Relaxed structures: R-3c IrF3(10-11) on Fm-3m BaTe(100)

2 cells of IrF3(10-11) on 2 of BaTe(100), with [1-210] along [011]; the film is strained by +4.5% and +1.6% in the plane and −3.3% along its normal. The learned potential PET-MAD placed the film on the substrate, for up to three pairs of terminations. DFT then relaxed up to 6 Å on each side of the interface, with the rest of the substrate held and the rest of the film rigid, and the same atoms of each slab alone.

The interface (12 Ba, 54 F, 18 Ir and 12 Te atoms), relaxed in r2SCAN+rVV10:
96
Lattice="4.9642 0 0 0 9.9285 0 0 0 50.4" pbc="T T F"
Te 0.005 0.005 6.759
Ba 2.488 2.485 6.838
Te 0.005 4.969 6.759
Ba 2.488 7.449 6.838
Ba 0.006 0.006 10.239
Ba 0.006 4.97 10.239
Te 2.486 2.489 10.26
Te 2.486 7.453 10.26
Te 0 0 13.761
Ba 2.482 2.482 13.761
Te 0 4.964 13.761
Ba 2.482 7.446 13.761
Ba 0 0 17.272
Te 2.482 2.482 17.272
Ba 0 4.964 17.272
Te 2.482 7.446 17.272
Te 4.958 9.926 20.631
Ba 2.476 2.515 20.743
Ba 2.496 7.391 20.83
Te 0.002 4.949 20.903
Ba 0.174 9.795 23.957
Te 2.628 2.112 24.374
Te 2.562 7.785 24.547
Ba 4.78 5.202 25.891
Ir 2.78 0.188 26.005
F 4.598 8.964 26.575
F 2.147 4.193 26.659
F 3.542 1.661 27.321
F 1.187 6.721 27.313
F 2.116 9.261 27.815
F 4.469 4.267 28.088
Ir 2.812 3.238 28.306
Ir 0.444 8.266 28.255
F 1.131 2.117 28.484
F 3.76 7.113 28.542
F 4.522 9.79 29.239
F 2.045 4.819 29.298
F 1.241 7.524 29.935
F 3.594 2.441 29.97
Ir 0.345 1.421 30.199
Ir 2.878 6.396 30.215
F 2.011 0.307 30.471
F 4.524 5.284 30.487
F 1.166 2.989 31.182
F 3.689 7.97 31.185
F 4.51 0.706 31.888
F 2.028 5.67 31.888
Ir 0.373 4.559 32.16
Ir 2.855 9.523 32.16
F 3.675 3.459 32.429
F 1.193 8.423 32.429
F 2.041 1.167 33.13
F 4.523 6.132 33.13
F 1.198 3.842 33.845
F 3.68 8.807 33.845
Ir 2.856 2.735 34.113
Ir 0.374 7.699 34.113
F 4.519 1.635 34.385
F 2.037 6.599 34.385
F 3.67 4.307 35.085
F 1.188 9.272 35.085
F 2.028 2.021 35.797
F 4.51 6.985 35.797
Ir 0.373 0.909 36.069
Ir 2.855 5.874 36.069
F 1.193 4.774 36.337
F 3.675 9.738 36.337
F 4.523 2.482 37.039
F 2.041 7.447 37.039
F 1.198 0.193 37.754
F 3.68 5.157 37.754
Ir 0.374 4.05 38.022
Ir 2.856 9.014 38.022
F 2.037 2.95 38.294
F 4.519 7.914 38.294
F 1.099 5.658 39.008
F 3.701 0.603 39.054
F 4.506 3.328 39.688
F 2.012 8.267 39.686
Ir 2.868 2.197 39.973
Ir 0.316 7.222 40.023
F 1.314 0.995 40.361
F 3.536 6.268 40.405
F 2.009 3.851 40.669
F 4.571 8.882 40.968
F 1.043 6.426 41.719
F 3.731 1.599 41.801
Ir 2.681 5.291 41.93
Ir 0.535 0.263 42.148
F 4.43 4.363 42.11
F 1.969 9.029 42.297
Ir 0.355 2.735 42.679
F 3.29 6.598 43.149
F 1.765 4.02 43.288
F 1.496 1.328 43.555
F 4.584 9.471 43.615

The strained slab of R-3c IrF3(10-11) alone (54 F and 18 Ir atoms), relaxed in r2SCAN+rVV10:
72
Lattice="4.9642 0 0 0 9.9285 0 0 0 30.24" pbc="T T F"
F 3.781 2.252 6.61
F 2.118 4.163 6.665
F 4.251 9.489 7.014
F 0.894 6.904 7.194
Ir 2.806 0.826 7.572
F 4.508 4.386 7.967
Ir 2.985 3.325 8.089
F 1.978 9.161 8.255
F 1.204 2.014 8.373
Ir 0.226 8.244 8.354
F 3.565 7.09 8.501
F 2.119 4.644 9.287
F 4.468 9.698 9.578
F 3.771 2.593 9.881
F 1.108 7.276 9.876
Ir 0.381 1.42 10.246
Ir 2.84 6.308 10.2
F 2.019 0.291 10.547
F 4.532 5.262 10.527
F 1.235 3.007 11.162
F 3.612 7.884 11.208
F 4.54 0.679 11.922
F 2.058 5.643 11.922
Ir 0.402 4.532 12.194
Ir 2.885 9.496 12.194
F 3.705 3.432 12.463
F 1.223 8.396 12.463
F 2.07 1.141 13.164
F 4.553 6.105 13.164
F 1.227 3.816 13.879
F 3.709 8.78 13.879
Ir 2.885 2.708 14.147
Ir 0.403 7.672 14.147
F 4.549 1.608 14.419
F 2.067 6.572 14.419
F 3.7 4.28 15.119
F 1.217 9.245 15.119
F 2.058 1.994 15.831
F 4.54 6.958 15.831
Ir 0.402 0.882 16.103
Ir 2.885 5.847 16.103
F 1.223 4.747 16.371
F 3.705 9.711 16.371
F 4.553 2.455 17.073
F 2.07 7.42 17.073
F 1.227 0.166 17.787
F 3.709 5.13 17.787
Ir 0.403 4.023 18.056
Ir 2.885 8.987 18.056
F 2.067 2.923 18.328
F 4.549 7.887 18.328
F 1.129 5.631 19.042
F 3.73 0.576 19.088
F 4.536 3.301 19.722
F 2.041 8.24 19.72
Ir 2.897 2.17 20.007
Ir 0.346 7.195 20.057
F 1.344 0.968 20.395
F 3.565 6.241 20.439
F 2.039 3.824 20.702
F 4.6 8.855 21.002
F 3.761 1.572 21.835
F 1.073 6.399 21.753
Ir 2.71 5.264 21.964
F 4.459 4.336 22.144
Ir 0.565 0.236 22.182
F 1.999 9.002 22.331
Ir 0.384 2.708 22.713
F 3.319 6.571 23.183
F 1.794 3.993 23.322
F 1.526 1.301 23.589
F 4.613 9.444 23.649
